Relaxed structures: F-43m ScAuSn(110) on P-4m2 InGaP2(112) [zincblende (110)]

3 cells of ScAuSn(110) on 2 of InGaP2(112), with [1-1-2] along [11-1]; the film is strained by +1.6% and +0.9% in the plane and −0.8% along its normal. The learned potential PET-MAD placed the film on the substrate, for up to three pairs of terminations. DFT then relaxed up to 6 Å on each side of the interface, with the rest of the substrate held and the rest of the film rigid, and the same atoms of each slab alone.

The interface (30 Au, 22 Ga, 22 In, 44 P, 30 Sc and 30 Sn atoms), relaxed in r2SCAN+rVV10:
178
Lattice="0 8.0219 0 -11.2703 0 0 0 0 57.6" pbc="T T F"
P -7.092 1.657 7.25
P -1.456 1.657 7.25
P -7.317 5.893 7.405
P -1.682 5.893 7.405
In -6.013 3.819 7.913
In -0.378 3.819 7.913
Ga -6.036 7.747 7.978
Ga -0.401 7.747 7.978
In -8.452 1.778 9.426
In -2.817 1.778 9.426
Ga -8.462 5.791 9.502
Ga -2.827 5.791 9.502
P -9.868 7.706 9.469
P -4.233 7.706 9.469
P -9.857 3.874 9.646
P -4.222 3.874 9.646
P -7.05 5.732 11.449
P -1.415 5.732 11.449
P -7.087 1.892 11.599
P -1.452 1.892 11.599
Ga -5.654 3.798 11.57
Ga -0.019 3.798 11.57
In -5.652 7.838 11.575
In -0.017 7.838 11.575
Ga -8.453 1.822 13.55
Ga -2.818 1.822 13.55
P -9.861 3.742 13.465
P -4.226 3.742 13.465
In -8.453 5.833 13.55
In -2.818 5.833 13.55
P -9.861 7.925 13.635
P -4.226 7.925 13.635
P -7.044 1.762 15.47
P -1.409 1.762 15.47
In -5.635 3.854 15.555
In 0 3.854 15.555
P -7.044 5.945 15.64
P -1.409 5.945 15.64
Ga -5.635 7.865 15.555
Ga 0 7.865 15.555
P -9.861 7.805 17.475
P -4.226 7.805 17.475
In -8.453 1.875 17.56
In -2.818 1.875 17.56
P -9.861 3.966 17.645
P -4.226 3.966 17.645
Ga -8.453 5.886 17.56
Ga -2.818 5.886 17.56
P -7.044 5.826 19.481
P -1.409 5.826 19.481
Ga -5.635 3.906 19.566
Ga 0 3.906 19.566
In -5.635 7.917 19.566
In 0 7.917 19.566
P -7.044 1.987 19.65
P -1.409 1.987 19.65
P -9.861 3.846 21.486
P -4.226 3.846 21.486
Ga -8.453 1.927 21.571
Ga -2.818 1.927 21.571
In -8.453 5.938 21.571
In -2.818 5.938 21.571
P -9.861 0.007 21.656
P -4.226 0.007 21.656
P -7.157 1.827 23.549
P -1.362 1.865 23.497
In -5.713 3.874 23.515
Ga -5.642 0 23.555
In -11.243 3.979 23.596
P -6.974 6.062 23.639
Ga -0.001 7.938 23.568
P -1.436 6.034 23.671
P -4.233 7.938 25.438
P -4.28 3.902 25.548
Ga -3.017 5.897 25.474
P -9.87 7.827 25.523
P -9.722 4.201 25.643
Ga -8.265 6.062 25.608
In -2.69 1.931 25.65
In -8.562 1.966 25.704
Ga -11.231 4.314 27.411
In -0.261 7.58 27.412
P -1.933 5.683 27.486
P -0.984 2.129 27.598
Ga -5.441 3.932 27.599
P -6.895 5.969 27.617
In -5.373 0.114 27.68
P -7.223 1.928 27.871
Sc -1.806 3.65 29.516
Sc -8.962 0.594 29.709
Au -0.661 0.724 29.84
Sn -10.734 5.792 29.76
Sc -5.242 5.945 29.802
Sn -3.504 0.682 29.856
Au -4.441 3.322 29.884
Au -8.04 5.959 29.852
Sn -7.183 3.34 30.097
Sn -10.981 1.98 32.032
Au -0.657 4.63 32.032
Sc -1.583 7.298 32.002
Au -8.2 1.852 32.098
Sc -5.338 1.872 32.121
Sc -9.111 4.583 32.106
Sn -3.443 4.629 32.092
Sn -7.179 7.272 32.079
Au -4.377 7.265 32.094
Sc -9.098 0.575 34.322
Sn -3.456 0.597 34.322
Au -0.642 0.586 34.322
Sc -1.584 3.249 34.322
Sn -7.213 3.271 34.322
Au -4.399 3.26 34.322
Sn -10.97 5.945 34.322
Au -8.156 5.934 34.322
Sc -5.341 5.923 34.322
Sn -10.97 1.934 36.584
Au -8.156 1.923 36.584
Sc -5.341 1.912 36.584
Sc -9.098 4.586 36.584
Sn -3.456 4.608 36.584
Au -0.642 4.597 36.584
Sn -7.213 7.282 36.584
Au -4.399 7.271 36.584
Sc -1.584 7.26 36.584
Sc -9.098 0.575 38.847
Sn -3.456 0.597 38.847
Au -0.642 0.586 38.847
Sc -1.584 3.249 38.847
Sn -7.213 3.271 38.847
Au -4.399 3.26 38.847
Sn -10.97 5.945 38.847
Au -8.156 5.934 38.847
Sc -5.341 5.923 38.847
Sn -10.97 1.934 41.109
Au -8.156 1.923 41.109
Sc -5.341 1.912 41.109
Sc -9.098 4.586 41.109
Sn -3.456 4.608 41.109
Au -0.642 4.597 41.109
Sn -7.213 7.282 41.109
Au -4.399 7.271 41.109
Sc -1.584 7.26 41.109
Sc -9.098 0.575 43.372
Sn -3.456 0.597 43.372
Au -0.642 0.586 43.372
Sc -1.584 3.249 43.372
Sn -7.213 3.271 43.372
Au -4.399 3.26 43.372
Sn -10.97 5.945 43.372
Au -8.156 5.934 43.372
Sc -5.341 5.923 43.372
Sn -10.97 1.934 45.634
Au -8.156 1.923 45.634
Sc -5.341 1.912 45.634
Sc -9.098 4.586 45.634
Sn -3.456 4.608 45.634
Au -0.642 4.597 45.634
Sn -7.213 7.282 45.634
Au -4.399 7.271 45.634
Sc -1.584 7.26 45.634
Sc -9.101 0.566 47.911
Sn -3.44 0.618 47.896
Au -0.62 0.616 47.884
Sc -1.588 3.24 47.911
Sn -7.196 3.292 47.896
Au -4.377 3.29 47.884
Sc -5.345 5.914 47.911
Sn -10.953 5.966 47.896
Au -8.134 5.963 47.884
Sc -5.377 1.864 50.042
Sc -9.133 4.538 50.042
Sc -1.62 7.212 50.042
Au -8.22 1.844 50.096
Au -0.707 4.518 50.096
Au -4.463 7.192 50.096
Sn -11.032 1.859 50.366
Sn -3.519 4.534 50.366
Sn -7.276 7.207 50.366

The strained slab of F-43m ScAuSn(110) alone (30 Au, 30 Sc and 30 Sn atoms), relaxed in r2SCAN+rVV10:
90
Lattice="0 8.0219 0 -11.2703 0 0 0 0 34.56" pbc="T T F"
Sn -3.526 0.495 6.933
Sn -7.283 3.169 6.932
Sn -11.04 5.843 6.932
Sc -9.138 0.518 7.216
Au -0.695 0.509 7.248
Au -4.452 3.184 7.248
Sc -1.624 3.192 7.216
Au -8.209 5.857 7.248
Sc -5.381 5.866 7.216
Sn -10.954 1.948 9.367
Au -8.159 1.909 9.387
Sc -5.35 1.884 9.368
Sc -9.107 4.558 9.368
Sn -3.441 4.622 9.367
Au -0.645 4.583 9.387
Sc -1.594 7.232 9.368
Sn -7.198 7.296 9.367
Au -4.402 7.257 9.387
Sc -9.094 0.572 11.625
Sn -3.453 0.594 11.624
Au -0.639 0.584 11.625
Sc -1.581 3.246 11.625
Sn -7.21 3.268 11.624
Au -4.396 3.257 11.625
Sn -10.966 5.942 11.624
Au -8.153 5.931 11.625
Sc -5.338 5.92 11.625
Sn -10.966 1.931 13.887
Au -8.153 1.921 13.887
Sc -5.338 1.909 13.887
Sc -9.094 4.583 13.887
Sn -3.453 4.605 13.887
Au -0.639 4.594 13.887
Sn -7.21 7.279 13.887
Au -4.396 7.268 13.887
Sc -1.581 7.257 13.887
Sc -9.094 0.572 16.149
Sn -3.453 0.594 16.149
Au -0.639 0.584 16.15
Sc -1.581 3.246 16.149
Sn -7.21 3.268 16.149
Au -4.396 3.257 16.15
Sn -10.966 5.942 16.149
Au -8.153 5.931 16.15
Sc -5.338 5.92 16.149
Sn -10.966 1.931 18.412
Au -8.153 1.921 18.412
Sc -5.338 1.909 18.412
Sc -9.094 4.583 18.412
Sn -3.453 4.605 18.412
Au -0.639 4.594 18.412
Sn -7.21 7.279 18.412
Au -4.396 7.268 18.412
Sc -1.581 7.257 18.412
Sc -9.094 0.572 20.674
Sn -3.453 0.594 20.674
Au -0.639 0.584 20.674
Sc -1.581 3.246 20.674
Sn -7.21 3.268 20.674
Au -4.396 3.257 20.674
Sn -10.966 5.942 20.674
Au -8.153 5.931 20.674
Sc -5.338 5.92 20.674
Sn -10.966 1.931 22.937
Au -8.153 1.921 22.937
Sc -5.338 1.909 22.937
Sc -9.094 4.583 22.937
Sn -3.453 4.605 22.937
Au -0.639 4.594 22.937
Sn -7.21 7.279 22.937
Au -4.396 7.268 22.937
Sc -1.581 7.257 22.937
Sc -9.098 0.563 25.213
Sn -3.436 0.615 25.199
Au -0.617 0.613 25.186
Sc -1.585 3.237 25.213
Sn -7.193 3.289 25.199
Au -4.374 3.287 25.186
Sc -5.341 5.911 25.213
Sn -10.95 5.963 25.199
Au -8.13 5.961 25.186
Sc -5.373 1.861 27.345
Sc -9.13 4.535 27.345
Sc -1.617 7.209 27.345
Au -8.217 1.841 27.399
Au -0.703 4.515 27.399
Au -4.46 7.189 27.399
Sn -11.029 1.857 27.668
Sn -3.515 4.531 27.668
Sn -7.272 7.205 27.668
